Relaxed point defects in Zr2InN (P63/mmc)

Each is one defect in a periodic cell, named by the atoms that it adds and removes. Nearby atoms may have rearranged, and its site needn't be the most stable one. Unless it was free, the lattice is the bulk crystal's, which may come from another functional.

One interstitial B atom (BIn18N18Zr36), relaxed in r2SCAN with the lattice free:
73
Lattice="4.9373 8.5517 0 4.9373 -8.5517 0 0 0 -14.9565" pbc="T T T"
Zr 4.939 -4.736 -13.743
Zr 3.307 -1.909 -13.743
Zr 6.571 -1.909 -13.743
Zr 1.618 0.932 -13.679
Zr 4.939 0.946 -13.723
Zr 8.26 0.932 -13.679
Zr 3.29 3.801 -13.723
Zr 6.587 3.801 -13.723
Zr 4.939 6.684 -13.679
B 0.002 -0.001 -12.153
In 4.939 -6.461 -11.173
In 3.28 -3.809 -11.245
In 6.598 -3.809 -11.245
In 1.813 -1.047 -11.173
In 8.065 -1.047 -11.173
In 4.939 -0.936 -11.245
In 3.343 1.928 -11.227
In 6.534 1.928 -11.227
In 4.939 4.692 -11.227
Zr 4.939 -4.741 -8.737
Zr 3.302 -1.907 -8.737
Zr 6.575 -1.907 -8.737
Zr 1.647 0.949 -8.743
Zr 8.23 0.949 -8.743
Zr 4.939 0.952 -8.744
Zr 3.296 3.798 -8.744
Zr 6.582 3.798 -8.744
Zr 4.939 6.65 -8.743
N 4.939 -2.852 -7.467
N 0.002 -0.001 -7.487
N 3.293 0.001 -7.487
N 6.584 0.001 -7.487
N 1.649 2.848 -7.487
N 4.939 2.849 -7.474
N 8.228 2.848 -7.487
N 3.295 5.699 -7.487
N 6.583 5.699 -7.487
Zr 4.939 -6.656 -6.242
Zr 3.289 -3.804 -6.234
Zr 6.588 -3.804 -6.234
Zr 1.644 -0.949 -6.242
Zr 4.939 -0.947 -6.234
Zr 8.234 -0.949 -6.242
Zr 3.292 1.899 -6.23
Zr 6.586 1.899 -6.23
Zr 4.939 4.751 -6.23
In 4.939 -4.744 -3.766
In 3.3 -1.906 -3.766
In 6.577 -1.906 -3.766
In 1.644 0.947 -3.749
In 8.234 0.947 -3.749
In 4.939 0.958 -3.747
In 3.301 3.795 -3.747
In 6.577 3.795 -3.747
In 4.939 6.654 -3.749
Zr 4.939 -6.638 -1.27
Zr 3.299 -3.799 -1.29
Zr 6.579 -3.799 -1.29
Zr 1.66 -0.959 -1.27
Zr 4.939 -0.958 -1.29
Zr 8.217 -0.959 -1.27
Zr 3.291 1.898 -1.256
Zr 6.587 1.898 -1.256
Zr 4.939 4.752 -1.256
N 0.002 -0.001 -0.154
N 3.294 -5.7 -0.026
N 1.65 -2.852 -0.026
N 4.939 -2.852 -0.026
N 3.294 -0.003 -0.026
N 6.584 -0.003 -0.026
N 4.939 2.849 -0.007
N 1.646 2.851 -0.026
N 3.291 5.7 -0.026

One interstitial O atom (In18N18OZr36), relaxed in r2SCAN with the lattice free:
73
Lattice="4.9356 8.5487 0 4.9356 -8.5487 0 0 0 -15.0238" pbc="T T T"
Zr 4.937 -4.719 -13.813
Zr 3.29 -1.915 -13.772
Zr 6.584 -1.915 -13.772
Zr 1.685 0.914 -13.813
Zr 4.937 0.938 -13.772
Zr 8.189 0.914 -13.813
Zr 3.286 3.782 -13.772
Zr 6.589 3.782 -13.772
Zr 4.937 6.642 -13.772
In 4.937 -6.663 -11.682
In 3.296 -3.809 -11.267
In 6.578 -3.809 -11.267
In 1.653 -0.963 -11.267
In 4.937 -0.964 -11.267
In 8.222 -0.963 -11.267
In 3.294 1.88 -11.267
In 6.581 1.88 -11.267
In 4.937 4.735 -11.265
O 4.937 -6.663 -9.633
Zr 4.937 -4.752 -8.713
Zr 3.293 -1.913 -8.746
Zr 6.581 -1.913 -8.746
Zr 1.656 0.93 -8.713
Zr 4.937 0.934 -8.746
Zr 8.218 0.93 -8.713
Zr 3.295 3.787 -8.74
Zr 6.579 3.787 -8.74
Zr 4.937 6.631 -8.74
N 4.937 -2.841 -7.472
N 3.312 -0.025 -7.472
N 6.563 -0.025 -7.472
N 1.648 2.836 -7.476
N 4.937 2.833 -7.485
N 8.226 2.836 -7.476
N 3.29 5.686 -7.485
N 6.584 5.686 -7.485
N 4.937 8.533 -7.476
Zr 4.937 -6.663 -6.207
Zr 3.289 -3.806 -6.225
Zr 6.585 -3.806 -6.225
Zr 1.652 -0.97 -6.225
Zr 4.937 -0.964 -6.237
Zr 8.222 -0.97 -6.225
Zr 3.3 1.884 -6.225
Zr 6.574 1.884 -6.225
Zr 4.937 4.735 -6.245
In 4.937 -4.762 -3.746
In 3.292 -1.914 -3.749
In 6.582 -1.914 -3.749
In 1.648 0.935 -3.746
In 4.937 0.936 -3.749
In 8.226 0.935 -3.746
In 3.298 3.789 -3.749
In 6.576 3.789 -3.749
In 4.937 6.628 -3.749
Zr 4.937 -6.663 -1.275
Zr 3.284 -3.812 -1.273
Zr 6.59 -3.812 -1.273
Zr 1.645 -0.972 -1.273
Zr 4.937 -0.964 -1.269
Zr 8.23 -0.972 -1.273
Zr 3.298 1.891 -1.273
Zr 6.577 1.891 -1.273
Zr 4.937 4.735 -1.263
N 4.937 -2.848 -0.031
N 3.305 -0.022 -0.031
N 6.569 -0.022 -0.031
N 1.649 2.836 -0.023
N 4.937 2.838 -0.003
N 8.226 2.836 -0.023
N 3.294 5.684 -0.003
N 6.58 5.684 -0.003
N 4.937 8.532 -0.023

One interstitial Al atom (AlIn18N18Zr36), relaxed in r2SCAN with the lattice free:
73
Lattice="4.9633 8.5967 0 4.9633 -8.5967 0 0 0 -14.8891" pbc="T T T"
Zr 4.965 -4.74 -13.734
Zr 3.342 -1.93 -13.734
Zr 6.587 -1.93 -13.734
Zr 4.965 0.953 -13.672
Zr 3.31 3.82 -13.672
Zr 6.62 3.82 -13.672
Zr 1.628 0.938 -13.582
Zr 8.301 0.938 -13.582
Zr 4.965 6.717 -13.582
In 4.965 -6.152 -11.193
In 3.278 -3.84 -11.193
In 6.651 -3.84 -11.193
In 2.12 -1.224 -11.193
In 7.81 -1.224 -11.193
In 4.965 -0.919 -11.193
Al 0.002 -0.001 -11.193
In 3.362 1.939 -11.193
In 6.568 1.939 -11.193
In 4.965 4.715 -11.193
Zr 1.628 0.938 -8.803
Zr 8.301 0.938 -8.803
Zr 4.965 6.717 -8.803
Zr 4.965 -4.74 -8.651
Zr 3.342 -1.93 -8.651
Zr 6.587 -1.93 -8.651
Zr 4.965 0.953 -8.713
Zr 3.31 3.82 -8.713
Zr 6.62 3.82 -8.713
N 0.002 -0.001 -7.45
N 3.298 0.006 -7.472
N 6.631 0.006 -7.472
N 1.656 2.85 -7.472
N 4.965 2.864 -7.476
N 8.274 2.85 -7.472
N 3.323 5.737 -7.472
N 6.607 5.737 -7.472
N 4.965 -2.867 -7.39
Zr 4.965 -6.695 -6.24
Zr 3.298 -3.829 -6.198
Zr 6.632 -3.829 -6.198
Zr 1.649 -0.953 -6.24
Zr 8.28 -0.953 -6.24
Zr 4.965 -0.942 -6.198
Zr 3.307 1.907 -6.233
Zr 6.623 1.907 -6.233
Zr 4.965 4.779 -6.233
In 4.965 -4.781 -3.748
In 3.307 -1.91 -3.748
In 6.623 -1.91 -3.748
In 1.649 0.95 -3.748
In 4.965 0.973 -3.748
In 8.28 0.95 -3.748
In 3.327 3.81 -3.748
In 6.603 3.81 -3.748
In 4.965 6.693 -3.748
Zr 4.965 -6.695 -1.256
Zr 3.298 -3.829 -1.298
Zr 6.632 -3.829 -1.298
Zr 1.649 -0.953 -1.256
Zr 8.28 -0.953 -1.256
Zr 4.965 -0.942 -1.298
Zr 3.307 1.907 -1.263
Zr 6.623 1.907 -1.263
Zr 4.965 4.779 -1.263
N 4.965 -2.867 -0.106
N 0.002 -0.001 -0.046
N 3.298 0.006 -0.024
N 6.631 0.006 -0.024
N 1.656 2.85 -0.024
N 4.965 2.864 -0.02
N 8.274 2.85 -0.024
N 3.323 5.737 -0.024
N 6.607 5.737 -0.024

One interstitial F atom (FIn18N18Zr36), relaxed in r2SCAN with the lattice free:
73
Lattice="4.944 8.5632 0 4.944 -8.5632 0 0 0 -14.956" pbc="T T T"
N 4.946 -8.558 -14.937
N 3.297 -5.709 -14.949
N 1.645 -2.847 -14.949
N 3.293 0.009 -14.949
N 6.598 0.009 -14.949
N 1.65 2.854 -14.949
N 4.946 2.86 -14.942
N 3.302 5.716 -14.949
Zr 4.946 -4.729 -13.74
Zr 3.317 -1.909 -13.74
Zr 6.574 -1.909 -13.74
Zr 1.644 0.953 -13.677
Zr 4.946 0.953 -13.69
Zr 8.247 0.953 -13.677
Zr 3.294 3.813 -13.69
Zr 6.597 3.813 -13.69
Zr 4.946 6.672 -13.677
In 4.946 -6.441 -11.271
In 1.835 -1.053 -11.271
In 8.056 -1.053 -11.271
In 3.298 -3.8 -11.206
In 6.593 -3.8 -11.206
In 4.946 -0.947 -11.206
In 3.292 1.905 -11.2
In 6.599 1.905 -11.2
In 4.946 4.769 -11.2
F 4.946 -8.558 -9.778
Zr 4.946 -4.748 -8.696
Zr 3.301 -1.899 -8.696
Zr 6.59 -1.899 -8.696
Zr 1.662 0.964 -8.688
Zr 4.946 0.967 -8.708
Zr 8.229 0.964 -8.688
Zr 3.306 3.806 -8.708
Zr 6.585 3.806 -8.708
Zr 4.946 6.652 -8.688
N 3.3 0.016 -7.454
N 6.591 0.016 -7.454
N 1.66 2.857 -7.454
N 8.231 2.857 -7.454
N 3.305 5.707 -7.454
N 6.586 5.707 -7.454
N 4.946 -2.849 -7.433
N 4.946 2.86 -7.443
N 4.946 -8.558 -7.3
Zr 4.946 -6.633 -6.196
Zr 3.292 -3.804 -6.2
Zr 6.599 -3.804 -6.2
Zr 1.668 -0.957 -6.196
Zr 8.223 -0.957 -6.196
Zr 4.946 -0.94 -6.2
Zr 3.305 1.913 -6.189
Zr 6.586 1.913 -6.189
Zr 4.946 4.754 -6.189
In 4.946 -4.74 -3.719
In 3.308 -1.904 -3.719
In 6.583 -1.904 -3.719
In 1.646 0.955 -3.723
In 4.946 0.971 -3.72
In 8.245 0.955 -3.723
In 3.31 3.804 -3.72
In 6.581 3.804 -3.72
In 4.946 6.67 -3.723
Zr 3.287 -3.807 -1.255
Zr 6.604 -3.807 -1.255
Zr 4.946 -0.934 -1.255
Zr 4.946 -6.664 -1.241
Zr 1.642 -0.942 -1.241
Zr 8.249 -0.942 -1.241
Zr 3.3 1.91 -1.243
Zr 6.591 1.91 -1.243
Zr 4.946 4.76 -1.243
N 4.946 -2.849 -0.048
